Relaxed structures: amorphous Fe46Co35Hf10Zr9

A learned potential made each cell by melting and quenching, and DFT then relaxed it at 0 K.

A cell of the glass, with its volume free (Co34Fe45Hf10Zr9), relaxed in r2SCAN:
98
Lattice="10.9533 0 0 0 10.9533 0 0 0 10.9533" pbc="T T T"
Fe 1.194 0.057 0.127
Co 7.981 10.423 0.319
Co 5.414 0.548 0.432
Fe 0.153 4.597 0.442
Fe 8.718 5.686 0.555
Co 3.053 4.704 0.666
Fe 6.589 6.768 0.721
Fe 10.621 7.098 1.009
Zr 4.071 7.375 0.969
Co 9.675 0.774 1.176
Fe 10.177 9.442 1.168
Co 3.109 1.228 1.258
Hf 5.387 2.951 1.507
Fe 1.615 8.65 1.506
Hf 8.872 3.217 1.629
Fe 6.591 9.205 1.631
Co 0.7 2.074 1.655
Fe 7.153 0.819 2.239
Zr 3.956 10.097 2.368
Zr 1.639 5.852 2.521
Co 0.639 10.699 2.5
Fe 2.76 3.198 2.646
Fe 8.299 7.786 2.622
Co 4.253 5.371 2.679
Fe 9.818 5.609 2.727
Zr 6.948 5.362 2.98
Fe 8.899 10.218 3.046
Fe 5.536 7.753 3.117
Co 0.377 3.651 3.279
Co 3.049 7.734 3.443
Co 4.762 1.387 3.45
Fe 9.892 1.656 3.495
Zr 10.892 8.153 3.722
Fe 1.942 1.161 3.759
Fe 7.192 2.647 3.88
Fe 6.337 10.128 4.112
Fe 4.886 3.669 4.189
Co 9.118 4.047 4.373
Co 2.138 9.636 4.458
Fe 10.804 10.86 4.765
Co 8.091 0.609 4.87
Fe 0.092 5.435 4.86
Fe 4.619 6.108 4.862
Fe 8.843 6.469 4.923
Fe 2.531 4.589 5.003
Fe 6.738 7.558 5.091
Fe 4.435 8.557 5.132
Co 4.004 10.889 5.17
Co 3.207 2.279 5.291
Fe 1.938 7.126 5.405
Hf 8.791 9.244 5.736
Zr 0.326 2.757 5.853
Co 8.554 2.547 6.026
Hf 5.751 1.634 6.118
Zr 6.854 4.849 6.057
Fe 1.786 0.396 6.207
Fe 0.746 9.14 6.356
Co 10.512 7.108 6.515
Co 4.52 3.833 6.571
Fe 6.235 9.686 6.702
Fe 9.45 4.769 7.02
Fe 1.099 5.364 7.038
Fe 3.411 6.262 6.986
Co 10.263 0.191 7.094
Co 5.646 7.392 7.229
Fe 8.128 7.418 7.342
Fe 7.901 0.729 7.425
Zr 3.557 9.392 7.496
Fe 2.507 3.455 7.559
Co 3.385 1.31 7.652
Co 7.216 3.225 8.147
Fe 9.553 2.299 8.21
Co 1.604 7.628 8.214
Co 10.15 8.807 8.156
Co 4.909 5.179 8.281
Fe 0.953 1.432 8.447
Co 7.968 9.707 8.447
Co 5.743 0.447 8.492
Co 1.301 10.176 8.532
Co 0.352 3.779 8.693
Hf 7.147 5.845 9.052
Fe 2.437 5.202 9.216
Hf 10.515 6.22 9.18
Fe 4.013 7.145 9.228
Hf 4.91 2.817 9.292
Fe 9.96 10.846 9.607
Co 9.103 4.023 9.763
Fe 3.565 0.382 9.864
Hf 5.693 9.282 9.898
Hf 7.634 1.59 10.15
Fe 0.397 8.699 10.17
Fe 2.816 9.081 10.242
Co 10.499 2.169 10.461
Hf 2.089 2.742 10.458
Zr 8.586 8.191 10.455
Co 4.969 5.226 10.675
Fe 1.771 6.778 10.755
Co 6.979 4.141 10.894

A cell of the glass, with its volume free (Co36Fe47Hf10Zr9), relaxed in r2SCAN:
102
Lattice="11.1161 0 0 0 11.1161 0 0 0 11.1161" pbc="T T T"
Fe 0.95 7.439 0.116
Co 9.645 7.573 0.115
Zr 8.186 5.072 0.227
Fe 4.706 1.682 0.484
Fe 7.116 7.711 0.492
Co 4.152 4.319 0.575
Co 10.212 0.784 0.934
Co 4.905 8.445 1.017
Co 2.621 9.014 1.04
Zr 7.774 1.807 1.086
Fe 1.663 5.151 1.076
Fe 5.896 10.559 1.063
Co 3.391 6.657 1.156
Co 0.443 9.761 1.193
Zr 8.661 9.813 1.203
Fe 10.991 3.184 1.384
Fe 10.519 5.914 1.59
Fe 3.329 0.056 1.667
Co 6.088 3.401 2.016
Zr 2.661 2.782 2.219
Co 8.486 6.981 2.287
Zr 5.841 5.892 2.414
Co 0.871 0.717 2.501
Fe 1.415 7.109 2.635
Co 10.515 8.224 2.554
Fe 5.237 1.244 2.743
Co 6.541 8.541 2.695
Co 9.514 1.462 3.09
Co 3.254 5.317 3.082
Co 1.989 9.712 3.11
Fe 0.734 4.64 3.187
Fe 4.699 10.054 3.228
Co 7.282 10.814 3.185
Hf 8.991 4.19 3.251
Fe 3.679 7.788 3.452
Fe 10.277 10.418 3.453
Co 2.867 0.883 3.923
Co 4.701 3.441 3.907
Fe 7.19 1.908 3.955
Co 8.447 8.741 4.017
Fe 0.369 2.243 4.202
Co 10.134 6.594 4.203
Fe 7.532 6.529 4.453
Fe 1.872 6.029 4.848
Co 5.708 8.109 4.768
Co 1.21 8.323 4.809
Co 1.025 10.822 4.843
Co 2.546 3.687 4.901
Fe 6.733 4.123 4.873
Fe 4.734 1.346 5.184
Co 9.029 2.518 5.336
Co 0.173 4.331 5.331
Fe 6.205 10.371 5.368
Fe 8.52 11.006 5.363
Zr 4.731 5.863 5.526
Fe 10.179 9.012 5.495
Hf 3.489 9.937 5.549
Fe 8.971 5.113 5.766
Co 10.586 0.644 6.105
Co 6.799 1.495 6.24
Hf 2.178 1.637 6.475
Fe 2.725 7.503 6.531
Fe 4.924 3.194 6.674
Zr 11.053 6.623 6.761
Zr 7.889 7.942 6.821
Co 5.295 8.608 6.938
Fe 7.697 3.592 7.023
Hf 0.977 9.579 7.295
Zr 10.574 3.336 7.442
Hf 2.394 4.743 7.427
Fe 8.798 1.392 7.572
Fe 4.826 0.304 7.651
Fe 9.494 10.127 7.688
Fe 7.138 10.633 7.755
Fe 8.923 5.453 8.23
Co 3.411 9.167 8.246
Fe 4.223 6.789 8.266
Fe 0.062 0.709 8.46
Fe 6.48 2.126 8.546
Hf 6.184 5.025 8.478
Co 2.609 0.21 8.555
Co 1.454 2.556 8.774
Fe 1.665 7.228 8.761
Fe 10.389 7.92 9.035
Hf 3.923 2.551 9.252
Fe 8.406 3.271 9.369
Co 7.856 6.929 9.543
Hf 5.833 8.819 9.465
Fe 8.368 9.182 9.585
Fe 8.527 0.539 9.773
Hf 0.023 5.192 9.912
Fe 1.582 9.446 9.934
Co 6.137 0.42 10.024
Co 2.915 5.575 10.068
Fe 10.419 2.237 10.234
Fe 10.493 10.216 10.182
Fe 3.447 7.937 10.256
Fe 3.956 10.601 10.362
Fe 6.127 3.462 10.719
Fe 5.305 6.225 10.665
Co 1.767 3.423 10.776
Hf 1.559 0.842 10.977

A cell of the glass, with its volume free (Co34Fe45Hf10Zr9), relaxed in r2SCAN:
98
Lattice="10.9709 0 0 0 10.9709 0 0 0 10.9709" pbc="T T T"
Co 9.383 8.779 0.148
Fe 8.051 4.045 0.281
Co 8.993 6.309 0.271
Co 0.433 5.417 0.703
Zr 5.763 5.593 0.748
Fe 0.924 1.272 0.801
Zr 5.528 2.44 0.818
Fe 2.758 5.171 1.481
Co 3.207 0.109 1.604
Fe 2.821 2.708 1.606
Fe 1.841 7.64 1.735
Zr 5.912 10.55 1.684
Fe 10.338 7.349 1.941
Zr 8.923 1.808 2.043
Fe 0.515 3.418 2.02
Zr 0.181 9.922 1.971
Co 8.471 9.937 1.96
Hf 4.428 8.002 2.203
Fe 9.38 4.807 2.293
Zr 7.707 7.294 2.4
Co 6.984 4.088 2.587
Co 4.524 3.987 3.04
Co 0.736 5.629 3.029
Co 3.98 1.528 3.276
Co 6.174 2 3.508
Fe 2.651 9.551 3.539
Hf 1.457 1.278 3.554
Co 5.586 6.07 3.598
Fe 7.655 0.211 3.819
Fe 2.77 6.602 3.778
Co 2.241 3.828 3.894
Fe 0.667 8.007 3.936
Co 6.597 8.906 3.884
Fe 9.378 9.181 4.089
Fe 9.838 6.473 4.279
Co 7.895 5.238 4.437
Co 8.188 2.875 4.488
Fe 9.81 0.944 4.662
Hf 5.116 10.599 4.681
Zr 10.6 3.761 4.769
Co 4.322 7.956 4.922
Co 6.011 3.876 4.997
Fe 0.522 10.197 5.024
Fe 3.811 5.026 5.166
Fe 7.941 7.537 5.28
Fe 1.123 6.074 5.482
Fe 2.819 10.757 5.729
Co 2.113 8.38 5.754
Co 6.779 1.607 5.887
Hf 4.015 2.345 5.857
Hf 5.969 6.116 6.26
Hf 7.891 10.24 6.294
Co 6.006 8.642 6.379
Hf 0.991 1.621 6.557
Co 1.94 4.167 6.604
Hf 10.383 8.186 6.583
Fe 8.99 2.245 6.726
Hf 8.987 5.318 6.912
Co 3.054 6.43 6.92
Co 10.231 10.8 6.988
Co 5.275 0.154 7.186
Fe 6.711 3.565 7.318
Fe 1.388 10.001 7.548
Fe 4.258 4.365 7.703
Co 0.385 5.866 7.666
Hf 3.88 8.997 7.658
Fe 7.705 7.676 7.771
Fe 3.124 0.597 8.127
Fe 0.037 3.437 8.189
Fe 7.103 1.186 8.376
Fe 2.536 2.895 8.463
Fe 1.592 7.697 8.48
Co 6.371 9.479 8.627
Co 9.515 1.105 8.74
Co 4.852 2.216 8.713
Co 8.536 3.361 8.83
Fe 8.738 9.645 8.832
Zr 5.027 6.594 9.014
Fe 2.126 5.285 9.098
Fe 9.712 7.299 9.061
Fe 0.9 1.136 9.302
Fe 7.701 5.679 9.289
Fe 10.969 9.654 9.399
Co 6.198 3.928 9.591
Co 10.195 5.009 9.69
Fe 5.077 0.075 9.799
Fe 3.838 4.085 10.326
Fe 7.342 7.934 10.338
Fe 3.14 1.507 10.491
Co 7.74 1.799 10.53
Zr 2.477 9.726 10.455
Fe 10.136 2.708 10.634
Fe 1.438 3.473 10.615
Fe 5.057 8.729 10.636
Co 7.452 10.484 10.642
Fe 3.049 6.943 10.72
Fe 0.508 7.557 10.677
Co 9.824 0.234 10.921

A cell of the glass, with its volume free (Co36Fe47Hf10Zr9), relaxed in r2SCAN:
102
Lattice="11.0927 0 0 0 11.0927 0 0 0 11.0927" pbc="T T T"
Fe 6.918 10.795 0.013
Fe 0.436 9.058 0.199
Hf 4.401 0.815 0.329
Co 9.223 9.567 0.319
Fe 0.156 0.538 0.518
Fe 8.188 6.7 0.478
Fe 7.314 2.024 0.652
Co 8.697 4.295 0.744
Fe 4.236 5.343 0.7
Hf 10.918 5.63 0.795
Co 2.552 9.766 1.003
Co 9.699 2.27 1.083
Co 5.788 7.265 1.135
Co 0.825 3.006 1.24
Co 5.493 3.207 1.373
Co 3.192 3.167 1.479
Co 7.263 9.113 1.73
Fe 2.221 0.945 1.91
Fe 6.73 5.222 1.91
Co 4.947 9.841 1.918
Fe 3.647 7.675 1.966
Co 2.281 5.403 2.092
Fe 1.266 7.641 2.053
Fe 9.892 7.781 2.056
Fe 6.268 0.663 2.439
Co 0.15 9.922 2.386
Hf 8.854 0.146 2.475
Fe 9.08 5.466 2.802
Fe 0.181 1.219 2.994
Co 10.359 3.473 3.048
Fe 7.529 7.279 3.116
Zr 7.619 3.08 3.233
Fe 1.747 3.118 3.441
Zr 4.74 5.5 3.55
Fe 0.43 5.586 3.621
Fe 5.303 8.219 3.585
Hf 2.682 9.767 3.582
Hf 4.325 2.013 3.678
Fe 9.21 8.973 3.937
Fe 6.97 9.824 4.027
Co 2.577 7.112 4.132
Fe 0.415 8.126 4.181
Co 4.991 10.751 4.414
Fe 1.857 1.015 4.749
Co 2.675 4.734 4.71
Fe 7.267 5.409 4.675
Fe 11.002 10.512 4.73
Fe 9.538 6.743 4.837
Fe 7.032 1.098 4.939
Co 9.681 4.426 5.105
Zr 9.942 1.782 5.399
Fe 5.323 3.697 5.534
Fe 0.823 3.509 5.688
Fe 8.565 10.462 5.698
Co 7.624 3.248 5.882
Zr 7.422 7.926 5.983
Zr 4.081 8.177 5.987
Fe 1.668 9.379 5.972
Fe 3.116 2.62 6.09
Co 10.198 8.662 6.222
Fe 3.59 11.018 6.184
Zr 0.901 6.306 6.329
Fe 6.178 10.295 6.568
Fe 5.37 1.513 6.765
Fe 3.257 5.193 6.843
Co 8.376 5.371 6.838
Co 10.322 10.764 7.201
Hf 5.689 5.824 7.298
Hf 1.517 0.619 7.508
Hf 7.906 1.23 7.711
Fe 10.064 3.935 7.722
Fe 9.753 6.935 7.743
Fe 4.708 3.474 8.043
Co 7.198 3.758 8.058
Co 3.299 7.403 8.225
Co 5.73 8.486 8.215
Hf 1.799 3.504 8.342
Co 3.63 9.837 8.334
Zr 0.81 8.659 8.375
Co 3.841 1.282 8.616
Fe 10.516 1.684 8.647
Hf 8.506 9.46 8.558
Fe 7.576 6.863 8.865
Co 5.905 10.782 8.958
Fe 0.499 5.768 9.175
Fe 3.65 5.328 9.256
Fe 6.087 1.984 9.6
Co 9.149 5.259 9.597
Co 10.776 10.601 9.594
Co 8.572 2.875 9.815
Co 5.242 6.969 9.935
Co 2.168 10.63 10.024
Fe 9.931 7.594 10.126
Co 4.001 3.194 10.299
Fe 10.823 3.442 10.252
Zr 6.413 4.66 10.3
Co 8.938 0.697 10.492
Co 1.945 1.824 10.485
Co 7.048 8.545 10.459
Fe 4.66 9.199 10.629
Zr 2.435 7.285 10.702
Fe 2.015 4.425 10.86
